Relaxed structures from a DFT study of Mo at the coincidence interface of Rh(111) with β-Si3N4(0001)

They can include metastable forms and reference structures, such as a clean host or a free molecule. Learned potentials proposed many of the starting structures, and made any amorphous part.

A periodic cell (MoN96Rh124Si72), relaxed in r2SCAN with the first 67 atoms held:
293
Lattice="13.4368 0 0 -6.7184 11.6366 0 0 0 22.7301" pbc="T T T"
Rh 10.272 2.327 1.402
Rh 6.217 4.758 1.366
Rh -0.51 6.887 1.366
Rh 3.595 9.337 1.402
Rh -5.709 11.634 1.366
Rh -0.433 11.614 1.402
Rh -0.466 2.345 1.535
Rh 4.921 2.306 1.535
Rh 8.904 4.659 1.485
Rh 2.261 6.991 1.535
Rh -1.768 9.264 1.485
Rh 6.298 9.356 1.485
Rh 11.728 0.051 1.618
Rh 7.529 2.377 1.618
Rh 0.896 9.215 1.618
Rh 3.647 0.031 1.661
Rh 8.957 0.002 1.681
Rh 2.267 2.318 1.717
Rh -1.8 4.586 1.661
Rh 0.871 4.637 1.717
Rh 3.578 4.687 1.717
Rh -3.114 6.835 1.651
Rh 4.869 7.025 1.661
Rh 7.474 7.039 1.651
Rh -4.362 9.404 1.651
N 11.208 1.064 20.898
N 2.041 1.397 20.892
N 6.912 1.42 20.898
N 4.489 4.951 20.892
N 0.186 5.294 20.892
N 8.804 5.269 20.897
N -2.246 8.872 20.897
N 6.876 9.138 20.897
N 2.033 9.158 20.898
Si 5.164 1.6 20.961
Si -1.199 2.488 20.961
Si 9.484 3.67 20.998
Si -1.53 5.523 21.014
Si 5.545 6.323 21.014
Si 2.751 7.554 20.961
Si 5.152 9.348 20.998
Si -1.201 10.26 20.998
Si -4.018 11.432 21.014
N -2.229 3.908 21.07
N 4.496 7.736 21.07
N -2.269 11.634 21.07
N 2.239 3.881 22.198
N 8.957 0.002 22.286
Si 10.708 0.246 22.33
Si 7.87 1.396 22.33
Si 1.521 2.25 22.301
N -0.155 2.424 22.279
N 4.697 2.535 22.279
Si 4.01 4.075 22.301
Si 1.185 5.318 22.301
N 2.175 6.682 22.279
N -4.48 7.76 22.282
Si 1.574 10 22.33
N 9.006 2.753 22.417
Si 8.342 6.039 22.371
N 6.59 6.101 22.415
N -1.86 6.539 22.415
Si -2.683 8.087 22.371
Si 7.775 9.152 22.371
N 4.597 10.22 22.417
N -0.169 10.305 22.417
N -4.733 10.638 22.415
Rh 6.287 1.532 3.694
Rh 11.619 1.553 3.69
Rh 2.25 8.56 3.694
Rh 0.88 1.538 3.763
Rh 3.63 1.552 3.826
Rh 8.96 1.567 3.794
Rh -0.469 3.841 3.828
Rh 4.951 3.881 3.764
Rh 7.606 3.889 3.809
Rh 10.299 3.86 3.804
Rh -1.777 6.188 3.777
Rh 0.882 6.229 3.763
Rh 3.561 6.247 3.826
Rh 6.256 6.205 3.794
Rh 8.931 6.188 3.751
Rh -3.097 8.521 3.751
Rh -0.45 8.525 3.815
Rh 4.912 8.551 3.797
Rh 7.614 8.575 3.751
Rh -4.489 10.892 3.77
Rh -1.77 10.868 3.806
Rh 0.894 10.861 3.784
Rh 3.596 10.86 3.803
Rh 6.282 10.867 3.808
Rh 2.241 3.878 3.876
Rh -4.476 7.761 5.883
Rh 2.229 0.786 5.953
Rh 4.956 0.786 5.987
Rh 7.623 0.789 5.958
Rh 10.306 0.765 5.958
Rh 12.978 0.779 5.978
Rh 0.875 3.105 6.011
Rh 3.594 3.082 6.015
Rh 6.279 3.087 5.986
Rh 8.967 3.113 5.991
Rh 11.643 3.08 5.991
Rh -3.138 5.436 5.966
Rh -0.428 5.442 5.954
Rh 2.254 5.448 6.011
Rh 4.926 5.41 5.954
Rh 7.609 5.43 5.967
Rh -1.786 7.773 5.993
Rh 0.907 7.769 5.979
Rh 3.566 7.777 5.987
Rh 6.279 7.768 5.963
Rh -5.812 10.096 5.97
Rh -3.121 10.077 5.968
Rh -0.468 10.082 6.005
Rh 2.221 10.085 5.962
Rh 4.934 10.079 5.986
Rh 0.881 0.012 8.132
Rh 3.567 0.011 8.093
Rh 8.958 0.001 8.135
Rh 6.276 4.629 8.139
Rh -1.748 4.668 8.099
Rh 4.923 6.944 8.095
Rh -3.164 7.013 8.133
Rh -0.434 7.009 8.135
Rh 7.66 7.012 8.131
Rh -4.456 9.27 8.127
Rh 6.26 0.017 8.161
Rh 2.221 2.341 8.169
Rh 10.342 2.308 8.158
Rh 7.662 2.384 8.202
Rh 3.595 4.646 8.161
Rh 0.912 4.652 8.165
Rh 8.987 4.659 8.183
Rh 0.838 9.319 8.182
Rh 3.571 9.289 8.154
Rh 6.254 9.272 8.179
Rh 4.951 11.59 8.187
Rh -0.428 2.321 8.271
Rh 4.925 2.341 8.27
Rh 2.228 6.97 8.268
Mo -1.818 9.318 8.255
Rh 6.339 6.203 10.181
Rh -1.819 6.263 10.192
Rh -4.516 10.807 10.188
Rh 9.01 1.559 10.324
Rh 10.476 3.848 10.295
Rh 2.245 3.881 10.301
Rh 4.817 8.406 10.298
Rh 3.573 10.817 10.322
Rh 0.884 10.905 10.337
Rh -1.821 11.045 10.293
Rh 11.644 1.41 10.363
Rh 6.407 1.63 10.368
Rh -0.501 8.596 10.412
Rh 2.133 8.609 10.355
Rh 6.273 10.785 10.438
Rh 0.935 1.469 10.514
Rh 3.552 1.7 10.512
Rh -0.292 3.833 10.517
Rh 4.981 3.947 10.505
Rh 7.689 3.925 10.477
Rh 3.471 6.101 10.514
Rh 0.818 6.212 10.504
Rh 8.988 6.212 10.454
Rh 7.589 8.503 10.465
Rh -3.136 8.566 10.461
N 2.077 1.364 12.282
Si 9.312 3.686 12.33
N 4.491 4.993 12.275
N 0.143 5.272 12.278
N 8.628 5.27 12.281
Si -1.58 5.555 12.32
Si 5.596 6.346 12.313
N -2.196 8.735 12.306
N 6.97 9.269 12.29
Si 5.261 9.484 12.328
Si -1.15 10.096 12.339
Si -4.023 11.366 12.322
N 11.233 1.21 12.389
N 6.766 1.367 12.393
Si 5.076 1.553 12.374
Si -1.19 2.578 12.369
N 11.078 3.947 12.384
Si 2.822 7.498 12.367
N 4.593 7.825 12.384
N 2.133 9.053 12.387
N -2.248 11.501 12.409
N 2.237 3.877 13.587
N 2.237 11.634 13.613
Si 10.696 0.242 13.675
Si 7.874 1.383 13.678
Si 1.558 2.276 13.679
Si 3.963 4.09 13.677
Si 1.191 5.266 13.678
Si 8.227 6.161 13.709
N 8.95 7.751 13.666
Si -2.749 7.926 13.719
Si 7.939 9.176 13.716
Si 1.574 10.005 13.676
N -0.175 2.507 13.772
N 4.629 2.475 13.773
N 8.876 2.825 13.756
N -2.038 6.35 13.786
N 6.51 6.342 13.781
N 2.256 6.651 13.771
N -0.175 10.149 13.757
N 4.729 10.291 13.753
N -4.488 10.576 13.789
N 11.196 1.042 15.168
N 2.007 1.417 15.152
N 6.931 1.417 15.17
Si 5.189 1.612 15.188
Si -1.202 2.453 15.186
Si 9.432 3.684 15.177
N 11.189 3.869 15.156
N 4.483 4.91 15.15
N 0.22 5.309 15.151
N 8.721 5.293 15.161
Si -1.532 5.477 15.196
Si 5.504 6.343 15.193
Si 2.722 7.568 15.185
N 4.471 7.767 15.155
N -2.236 8.787 15.168
N 2.02 9.174 15.168
N 6.939 9.187 15.165
Si 5.19 9.38 15.177
Si -1.194 10.205 15.18
Si -3.982 11.451 15.197
N -2.231 11.635 15.164
N 8.956 0 16.591
Si 10.702 0.192 16.598
Si 7.916 1.415 16.599
Si 1.528 2.268 16.595
N -0.223 2.442 16.622
N 4.711 2.467 16.623
N 8.939 2.849 16.626
N 2.237 3.879 16.58
Si 3.986 4.071 16.595
Si 1.197 5.298 16.595
Si 8.245 6.147 16.605
N -2.007 6.341 16.635
N 6.492 6.322 16.632
N 2.223 6.727 16.622
N 8.955 7.757 16.605
Si -2.733 7.947 16.61
Si 7.916 9.176 16.609
Si 1.531 10.028 16.598
N -0.222 10.196 16.627
N 4.714 10.226 16.625
N -4.493 10.608 16.637
N 11.21 1.027 18.045
N 2 1.409 18.041
N 6.94 1.439 18.047
N 4.496 4.909 18.04
N 0.217 5.321 18.041
N 8.72 5.289 18.049
N 2 9.172 18.046
N 4.475 -0.001 18.089
Si 5.186 1.609 18.064
Si -1.203 2.461 18.063
Si 9.449 3.687 18.074
N -2.242 3.881 18.087
Si -1.535 5.493 18.087
Si 5.522 6.339 18.085
Si 2.73 7.569 18.062
N 4.479 7.758 18.086
N -2.226 8.789 18.051
N 6.935 9.195 18.051
Si 5.184 9.367 18.074
Si -1.202 10.22 18.075
Si -3.992 11.442 18.087
N 8.957 0.001 19.509
Si 10.706 0.184 19.481
Si 7.924 1.424 19.481
Si 1.523 2.269 19.476
N -0.227 2.452 19.494
N 4.707 2.46 19.495
N 8.961 2.844 19.524
N 2.238 3.88 19.49
Si 3.992 4.067 19.476
Si 1.2 5.305 19.476
Si 8.257 6.145 19.492
N 6.507 6.318 19.532
N -2.009 6.358 19.533
N 2.234 6.728 19.494
N -4.481 7.759 19.514
Si -2.733 7.96 19.494
Si 7.909 9.171 19.493
Si 1.523 10.032 19.48
N -0.225 10.22 19.524
N 4.698 10.213 19.524
N -4.504 10.6 19.534

A periodic cell (MoN96Rh124Si72), relaxed in r2SCAN with the first 67 atoms held:
293
Lattice="13.4368 0 0 -6.7184 11.6366 0 0 0 22.7301" pbc="T T T"
Rh 10.272 2.327 1.402
Rh 6.217 4.758 1.366
Rh -0.51 6.887 1.366
Rh 3.595 9.337 1.402
Rh -5.709 11.634 1.366
Rh -0.433 11.614 1.402
Rh -0.466 2.345 1.535
Rh 4.921 2.306 1.535
Rh 8.904 4.659 1.485
Rh 2.261 6.991 1.535
Rh -1.768 9.264 1.485
Rh 6.298 9.356 1.485
Rh 11.728 0.051 1.618
Rh 7.529 2.377 1.618
Rh 0.896 9.215 1.618
Rh 3.647 0.031 1.661
Rh 8.957 0.002 1.681
Rh 2.267 2.318 1.717
Rh -1.8 4.586 1.661
Rh 0.871 4.637 1.717
Rh 3.578 4.687 1.717
Rh -3.114 6.835 1.651
Rh 4.869 7.025 1.661
Rh 7.474 7.039 1.651
Rh -4.362 9.404 1.651
N 11.208 1.064 20.898
N 2.041 1.397 20.892
N 6.912 1.42 20.898
N 4.489 4.951 20.892
N 0.186 5.294 20.892
N 8.804 5.269 20.897
N -2.246 8.872 20.897
N 6.876 9.138 20.897
N 2.033 9.158 20.898
Si 5.164 1.6 20.961
Si -1.199 2.488 20.961
Si 9.484 3.67 20.998
Si -1.53 5.523 21.014
Si 5.545 6.323 21.014
Si 2.751 7.554 20.961
Si 5.152 9.348 20.998
Si -1.201 10.26 20.998
Si -4.018 11.432 21.014
N -2.229 3.908 21.07
N 4.496 7.736 21.07
N -2.269 11.634 21.07
N 2.239 3.881 22.198
N 8.957 0.002 22.286
Si 10.708 0.246 22.33
Si 7.87 1.396 22.33
Si 1.521 2.25 22.301
N -0.155 2.424 22.279
N 4.697 2.535 22.279
Si 4.01 4.075 22.301
Si 1.185 5.318 22.301
N 2.175 6.682 22.279
N -4.48 7.76 22.282
Si 1.574 10 22.33
N 9.006 2.753 22.417
Si 8.342 6.039 22.371
N 6.59 6.101 22.415
N -1.86 6.539 22.415
Si -2.683 8.087 22.371
Si 7.775 9.152 22.371
N 4.597 10.22 22.417
N -0.169 10.305 22.417
N -4.733 10.638 22.415
Rh 6.284 1.529 3.696
Rh 11.618 1.55 3.691
Rh -3.1 8.518 3.75
Rh 2.246 8.558 3.693
Rh 7.608 8.57 3.75
Rh 0.879 1.529 3.76
Rh 3.617 1.558 3.811
Rh 8.963 1.569 3.783
Rh -0.47 3.837 3.83
Rh 4.947 3.875 3.767
Rh 7.602 3.884 3.808
Rh 10.296 3.856 3.801
Rh -1.781 6.188 3.788
Rh 0.883 6.221 3.764
Rh 3.558 6.245 3.826
Rh 6.252 6.202 3.793
Rh 8.927 6.183 3.75
Rh -0.451 8.504 3.787
Rh 4.907 8.55 3.797
Rh -4.471 10.877 3.795
Rh -1.771 10.864 3.807
Rh 0.88 10.853 3.803
Rh 3.589 10.859 3.805
Rh 6.282 10.863 3.809
Rh 2.236 3.873 3.873
Rh -4.48 7.758 5.881
Rh 2.224 0.787 5.952
Rh 4.952 0.779 5.994
Rh 7.605 0.781 5.979
Rh 10.301 0.763 5.959
Rh 12.968 0.78 5.975
Rh 0.874 3.101 6.015
Rh 3.591 3.081 6.015
Rh 6.274 3.084 5.978
Rh 8.963 3.109 5.992
Rh 11.636 3.071 5.993
Rh -0.431 5.441 5.955
Rh 2.248 5.445 6.005
Rh 4.922 5.406 5.955
Rh 7.604 5.422 5.966
Rh 10.296 5.429 5.961
Rh -1.785 7.754 5.966
Rh 0.898 7.771 5.98
Rh 3.56 7.774 5.988
Rh 6.273 7.763 5.961
Rh -5.821 10.094 5.972
Rh -3.132 10.078 5.963
Rh -0.463 10.1 6.011
Rh 2.22 10.08 5.955
Rh 4.926 10.076 5.996
Rh 0.853 0.007 8.134
Rh 3.56 0.024 8.089
Rh 6.271 4.625 8.134
Rh -1.753 4.663 8.098
Rh 4.92 6.944 8.095
Rh -3.186 6.987 8.132
Rh -0.431 7.002 8.136
Rh 7.647 7.006 8.128
Rh -4.474 9.263 8.134
Rh 2.218 11.628 8.139
Mo 6.295 0.036 8.231
Rh 2.232 2.317 8.168
Rh 7.636 2.348 8.191
Rh 10.329 2.298 8.161
Rh 0.897 4.662 8.159
Rh 3.577 4.659 8.158
Rh 9.002 4.682 8.179
Rh 0.831 9.323 8.19
Rh 3.539 9.287 8.159
Rh 6.266 9.267 8.183
Rh -1.819 9.352 8.188
Rh 4.964 11.58 8.201
Rh -0.43 2.321 8.273
Rh 4.927 2.324 8.269
Rh 2.237 6.95 8.271
Rh 6.338 6.2 10.18
Rh -1.825 6.263 10.181
Rh -4.525 10.807 10.181
Rh 9.004 1.553 10.343
Rh 10.47 3.839 10.293
Rh 2.243 3.875 10.292
Rh 4.809 8.402 10.295
Rh 3.568 10.809 10.327
Rh 0.848 10.895 10.347
Rh -1.878 10.994 10.283
Rh 11.634 1.401 10.363
Rh 6.394 1.635 10.368
Rh 7.686 3.913 10.434
Rh 2.116 8.593 10.359
Rh 0.935 1.469 10.51
Rh 3.55 1.705 10.521
Rh -0.296 3.827 10.513
Rh 4.982 3.953 10.499
Rh 3.465 6.099 10.522
Rh 0.807 6.209 10.503
Rh 8.987 6.209 10.463
Rh 7.597 8.499 10.469
Rh -3.159 8.556 10.469
Rh -0.522 8.569 10.467
Rh 6.264 10.778 10.46
N 2.086 1.365 12.278
Si 9.308 3.694 12.325
N 4.496 4.997 12.277
N 0.144 5.27 12.276
N 8.648 5.284 12.292
Si -1.58 5.553 12.313
Si 5.605 6.346 12.314
N -2.157 8.72 12.286
N 6.974 9.274 12.288
Si 5.263 9.484 12.329
Si -1.124 10.102 12.334
Si -4.018 11.365 12.315
N 11.238 1.21 12.39
N 6.771 1.346 12.393
Si 5.081 1.549 12.377
Si -1.187 2.578 12.367
N 11.08 3.945 12.38
Si 2.832 7.504 12.371
N 4.601 7.825 12.383
N 2.158 9.068 12.387
N -2.239 11.496 12.394
N 8.962 0 13.617
N 2.242 3.879 13.585
Si 10.702 0.243 13.677
Si 7.878 1.383 13.678
Si 1.563 2.278 13.676
Si 3.969 4.09 13.675
Si 1.194 5.268 13.675
Si 8.239 6.17 13.713
N -4.473 7.761 13.664
Si -2.734 7.927 13.711
Si 7.946 9.18 13.714
Si 1.586 10.008 13.68
N -0.17 2.507 13.769
N 4.637 2.475 13.772
N 8.874 2.831 13.752
N -2.032 6.348 13.782
N 6.52 6.347 13.783
N 2.257 6.657 13.77
N -0.164 10.15 13.761
N 4.734 10.292 13.754
N -4.478 10.579 13.785
N 4.489 4.91 15.149
N 0.225 5.309 15.149
N 4.494 0 15.159
N 11.201 1.044 15.169
N 2.012 1.418 15.15
N 6.937 1.419 15.171
Si 5.196 1.614 15.188
Si -1.197 2.454 15.184
Si 9.435 3.686 15.175
N 11.192 3.869 15.152
N 8.728 5.298 15.163
Si -1.528 5.477 15.193
Si 5.51 6.344 15.193
Si 2.727 7.569 15.186
N 4.476 7.768 15.154
N -2.228 8.787 15.162
N 2.028 9.175 15.171
N 6.945 9.19 15.163
Si 5.195 9.381 15.177
Si -1.187 10.207 15.18
Si -3.976 11.453 15.195
N 8.96 0.001 16.592
Si 10.706 0.193 16.599
Si 7.92 1.417 16.6
Si 1.532 2.269 16.594
N -0.219 2.444 16.621
N 4.715 2.468 16.623
N 8.942 2.852 16.625
N 2.241 3.88 16.578
Si 3.99 4.071 16.594
Si 1.2 5.298 16.594
Si 8.249 6.149 16.607
N -2.003 6.342 16.632
N 6.496 6.324 16.633
N 2.227 6.728 16.622
N -4.478 7.759 16.604
Si -2.729 7.948 16.606
Si 7.92 9.178 16.608
Si 1.535 10.029 16.6
N -0.218 10.197 16.628
N 4.718 10.227 16.625
N -4.488 10.609 16.634
N 11.213 1.027 18.046
N 2.002 1.41 18.041
N 6.943 1.44 18.046
N 4.498 4.909 18.04
N 0.219 5.321 18.04
N 8.723 5.29 18.05
N -2.223 8.789 18.049
N 2.003 9.172 18.047
N 6.938 9.197 18.05
N 4.478 -0.001 18.088
Si 5.189 1.609 18.063
Si -1.201 2.462 18.062
Si 9.451 3.688 18.073
N -2.239 3.882 18.086
Si -1.532 5.494 18.085
Si 5.524 6.34 18.085
Si 2.732 7.569 18.063
N 4.482 7.758 18.086
Si 5.187 9.368 18.074
Si -1.199 10.22 18.075
Si -3.99 11.443 18.087
N 8.958 0.002 19.509
Si 10.707 0.184 19.48
Si 7.926 1.425 19.481
Si 1.524 2.269 19.476
N -0.225 2.453 19.494
N 4.708 2.46 19.494
N 8.962 2.845 19.524
N 2.239 3.881 19.49
Si 3.993 4.067 19.476
Si 1.201 5.305 19.476
Si 8.258 6.146 19.493
N 6.508 6.319 19.533
N -2.007 6.358 19.532
N 2.235 6.728 19.494
N -4.479 7.759 19.514
Si -2.732 7.96 19.492
Si 7.91 9.172 19.493
Si 1.524 10.032 19.481
N -0.224 10.22 19.525
N 4.699 10.213 19.524
N -4.502 10.6 19.533

A periodic cell (MoN96Rh124Si72), relaxed in r2SCAN with the first 67 atoms held:
293
Lattice="13.4368 0 0 -6.7184 11.6366 0 0 0 22.7301" pbc="T T T"
Rh 10.272 2.327 1.402
Rh 6.217 4.758 1.366
Rh -0.51 6.887 1.366
Rh 3.595 9.337 1.402
Rh -5.709 11.634 1.366
Rh -0.433 11.614 1.402
Rh -0.466 2.345 1.535
Rh 4.921 2.306 1.535
Rh 8.904 4.659 1.485
Rh 2.261 6.991 1.535
Rh -1.768 9.264 1.485
Rh 6.298 9.356 1.485
Rh 11.728 0.051 1.618
Rh 7.529 2.377 1.618
Rh 0.896 9.215 1.618
Rh 3.647 0.031 1.661
Rh 8.957 0.002 1.681
Rh 2.267 2.318 1.717
Rh -1.8 4.586 1.661
Rh 0.871 4.637 1.717
Rh 3.578 4.687 1.717
Rh -3.114 6.835 1.651
Rh 4.869 7.025 1.661
Rh 7.474 7.039 1.651
Rh -4.362 9.404 1.651
N 11.208 1.064 20.898
N 2.041 1.397 20.892
N 6.912 1.42 20.898
N 4.489 4.951 20.892
N 0.186 5.294 20.892
N 8.804 5.269 20.897
N -2.246 8.872 20.897
N 6.876 9.138 20.897
N 2.033 9.158 20.898
Si 5.164 1.6 20.961
Si -1.199 2.488 20.961
Si 9.484 3.67 20.998
Si -1.53 5.523 21.014
Si 5.545 6.323 21.014
Si 2.751 7.554 20.961
Si 5.152 9.348 20.998
Si -1.201 10.26 20.998
Si -4.018 11.432 21.014
N -2.229 3.908 21.07
N 4.496 7.736 21.07
N -2.269 11.634 21.07
N 2.239 3.881 22.198
N 8.957 0.002 22.286
Si 10.708 0.246 22.33
Si 7.87 1.396 22.33
Si 1.521 2.25 22.301
N -0.155 2.424 22.279
N 4.697 2.535 22.279
Si 4.01 4.075 22.301
Si 1.185 5.318 22.301
N 2.175 6.682 22.279
N -4.48 7.76 22.282
Si 1.574 10 22.33
N 9.006 2.753 22.417
Si 8.342 6.039 22.371
N 6.59 6.101 22.415
N -1.86 6.539 22.415
Si -2.683 8.087 22.371
Si 7.775 9.152 22.371
N 4.597 10.22 22.417
N -0.169 10.305 22.417
N -4.733 10.638 22.415
Rh 6.288 1.533 3.693
Rh 11.622 1.555 3.689
Rh 0.881 6.22 3.743
Rh 2.252 8.564 3.693
Rh 7.612 8.574 3.75
Rh 0.887 1.536 3.765
Rh 3.632 1.555 3.825
Rh 8.958 1.565 3.797
Rh -0.467 3.84 3.827
Rh 4.95 3.882 3.764
Rh 7.605 3.89 3.809
Rh 10.3 3.861 3.804
Rh -1.781 6.197 3.795
Rh 3.56 6.25 3.828
Rh 6.255 6.204 3.794
Rh 8.928 6.188 3.752
Rh -3.099 8.524 3.75
Rh -0.447 8.526 3.81
Rh 4.912 8.553 3.797
Rh -4.469 10.882 3.792
Rh -1.771 10.873 3.783
Rh 0.885 10.855 3.801
Rh 3.609 10.865 3.785
Rh 6.289 10.87 3.805
Rh 2.241 3.877 3.874
Rh -4.476 7.764 5.883
Rh 2.229 0.791 5.954
Rh 4.956 0.787 5.981
Rh 7.624 0.794 5.952
Rh 10.313 0.767 5.957
Rh 12.975 0.783 5.979
Rh 0.877 3.114 6.017
Rh 3.595 3.084 6.014
Rh 6.279 3.09 5.987
Rh 8.968 3.115 5.995
Rh 11.645 3.078 5.986
Rh -3.139 5.435 5.967
Rh -0.427 5.445 5.956
Rh 4.923 5.414 5.956
Rh 7.606 5.43 5.968
Rh 2.255 5.452 6.011
Rh -1.784 7.757 5.963
Rh 0.91 7.775 5.978
Rh 3.566 7.782 5.985
Rh 6.277 7.769 5.963
Rh -5.814 10.1 5.965
Rh -3.124 10.083 5.967
Rh -0.432 10.079 6.021
Rh 2.229 10.085 5.954
Rh 4.936 10.079 5.988
Rh 0.879 0.012 8.132
Rh 3.564 0.031 8.098
Rh 6.284 0.046 8.148
Rh 6.277 4.637 8.141
Rh -1.758 4.655 8.1
Rh -3.169 7.017 8.134
Rh -0.418 7.024 8.125
Rh 4.917 6.952 8.096
Rh 7.656 7.008 8.13
Rh -4.5 9.266 8.136
Rh 2.233 11.634 8.127
Rh 2.23 2.327 8.167
Rh 10.349 2.327 8.16
Rh 7.655 2.377 8.2
Rh 3.597 4.643 8.164
Rh 0.901 4.681 8.164
Rh 8.994 4.681 8.184
Rh -1.806 9.341 8.172
Rh 3.532 9.301 8.152
Rh 6.283 9.274 8.181
Rh 4.946 11.591 8.185
Rh -0.422 2.328 8.273
Rh 4.911 2.37 8.281
Rh 2.222 6.992 8.266
Mo 0.83 9.345 8.264
Rh 6.337 6.212 10.185
Rh -1.816 6.271 10.184
Rh -4.504 10.809 10.18
Rh 9.018 1.573 10.327
Rh 2.245 3.886 10.295
Rh 10.476 3.854 10.299
Rh 4.826 8.415 10.293
Rh 2.158 8.616 10.344
Rh 3.581 10.829 10.333
Rh 0.875 10.899 10.331
Rh -1.837 11.019 10.302
Rh 11.647 1.417 10.361
Rh 6.406 1.627 10.363
Rh -0.492 8.588 10.376
Rh 6.273 10.791 10.428
Rh 0.938 1.473 10.508
Rh 3.553 1.708 10.516
Rh -0.29 3.841 10.521
Rh 7.687 3.926 10.474
Rh 4.984 3.951 10.516
Rh 3.474 6.109 10.512
Rh 0.815 6.224 10.517
Rh 8.995 6.218 10.455
Rh 7.603 8.508 10.482
Rh -3.138 8.557 10.484
N 2.077 1.359 12.281
Si 9.309 3.685 12.331
N 4.486 4.993 12.28
N 0.136 5.274 12.281
N 8.615 5.266 12.278
Si -1.588 5.566 12.32
Si 5.589 6.347 12.314
N -2.245 8.742 12.333
N 6.963 9.264 12.297
Si 5.256 9.485 12.326
Si -1.164 10.068 12.334
Si -4.024 11.361 12.32
N 11.22 1.216 12.389
N 6.768 1.368 12.39
Si 5.079 1.554 12.371
Si -1.199 2.582 12.369
N 11.073 3.954 12.386
Si 2.816 7.482 12.375
N 4.583 7.825 12.385
N 2.113 9.038 12.378
N -2.243 11.499 12.383
N 2.231 3.873 13.587
N 2.229 11.626 13.608
Si 10.688 0.241 13.674
Si 7.87 1.38 13.677
Si 1.553 2.272 13.677
Si 3.958 4.086 13.678
Si 1.183 5.26 13.681
Si 8.215 6.154 13.711
N 8.933 7.742 13.683
Si -2.771 7.923 13.736
Si 7.932 9.172 13.72
Si 1.564 9.995 13.671
N -0.18 2.504 13.77
N 4.627 2.472 13.772
N 8.874 2.822 13.757
N 6.5 6.338 13.783
N -2.047 6.351 13.791
N 2.252 6.644 13.779
N -0.186 10.138 13.753
N 4.723 10.29 13.752
N -4.492 10.573 13.788
N 11.189 1.04 15.167
N 2.002 1.414 15.151
N 6.928 1.414 15.169
Si 5.186 1.609 15.187
Si -1.207 2.45 15.185
Si 9.428 3.68 15.178
N 11.184 3.866 15.157
N 4.476 4.906 15.152
N 0.214 5.305 15.154
N 8.713 5.288 15.162
Si -1.538 5.475 15.198
Si 5.497 6.34 15.195
Si 2.717 7.566 15.19
N 4.465 7.766 15.157
N -2.246 8.784 15.179
N 2.013 9.169 15.166
N 6.932 9.188 15.169
Si 5.184 9.379 15.177
Si -1.202 10.2 15.179
Si -3.987 11.448 15.196
N -2.236 11.632 15.156
Si 10.697 0.191 16.598
Si 7.912 1.413 16.599
Si 1.524 2.266 16.595
N -0.227 2.439 16.621
N 4.708 2.464 16.622
N 8.936 2.846 16.627
N 2.233 3.876 16.58
Si 3.982 4.067 16.596
Si 1.192 5.295 16.597
Si 8.24 6.145 16.606
N -2.013 6.338 16.639
N 6.487 6.321 16.632
N 2.219 6.724 16.625
N 8.95 7.754 16.611
Si -2.739 7.944 16.618
Si 7.912 9.175 16.61
Si 1.526 10.025 16.596
N -0.227 10.194 16.625
N 4.708 10.224 16.626
N -4.497 10.606 16.637
N 2.233 11.634 16.589
N 11.207 1.025 18.045
N 1.997 1.408 18.041
N 6.938 1.437 18.047
N 4.493 4.907 18.04
N 0.214 5.319 18.043
N 8.717 5.287 18.049
N 1.997 9.171 18.044
Si 5.184 1.607 18.063
Si -1.206 2.459 18.062
Si 9.446 3.685 18.074
N 11.192 3.879 18.088
Si -1.538 5.49 18.089
Si 5.518 6.338 18.086
Si 2.727 7.568 18.063
N 4.476 7.756 18.087
N -2.228 8.788 18.056
N 6.932 9.195 18.053
Si 5.181 9.366 18.075
Si -1.204 10.219 18.075
Si -3.995 11.441 18.087
N -2.245 11.634 18.087
N 8.956 0 19.508
Si 10.704 0.183 19.481
Si 7.923 1.423 19.481
Si 1.522 2.268 19.476
N -0.228 2.451 19.493
N 4.706 2.459 19.495
N 8.96 2.843 19.525
N 2.237 3.879 19.49
Si 3.99 4.066 19.477
Si 1.199 5.304 19.477
Si 8.255 6.144 19.492
N 6.506 6.318 19.532
N -2.011 6.357 19.535
N 2.232 6.728 19.496
N 8.955 7.758 19.516
Si -2.735 7.958 19.496
Si 7.908 9.171 19.493
Si 1.521 10.031 19.48
N -0.226 10.22 19.524
N 4.696 10.212 19.525
N -4.505 10.599 19.534
